Relaxed surfaces of LaTe (Fm-3m)

Miller indices refer to the conventional cell with roughly a = 6.5 Å. A slab's termination, or an adsorbate's site, needn't be the most stable one. Unless it was free, the lattice is the bulk crystal's, which may come from another functional.

A (100) slab (4 La and 4 Te atoms), relaxed in r2SCAN+rVV10:
8
Lattice="4.5694 0 0 0 4.5694 0 0 0 25.3331" pbc="T T F"
Te 2.285 2.285 7.521
La 0 0 8.048
La 2.285 2.285 10.823
Te 0 0 11.21
Te 2.285 2.285 14.123
La 0 0 14.51
La 2.285 2.285 17.285
Te 0 0 17.812

A (100) slab with Te2 beyond the crystal's formula (8 La and 10 Te atoms), relaxed in r2SCAN+rVV10:
18
Lattice="4.5694 0 0 0 9.1388 0 0 0 28.5642" pbc="T T F"
La 2.285 2.285 7.83
Te 0 0.087 7.878
Te 0 4.483 7.878
Te 2.285 2.285 11.036
La 0 4.617 10.989
Te 2.285 6.854 10.985
La 0 9.091 10.989
Te 0 0.001 14.282
La 2.285 2.285 14.282
Te 0 4.568 14.282
La 2.285 6.854 14.282
Te 2.285 2.285 17.529
La 0 4.617 17.576
Te 2.285 6.854 17.579
La 0 9.091 17.576
Te 0 0.087 20.686
La 2.285 2.285 20.734
Te 0 4.483 20.686
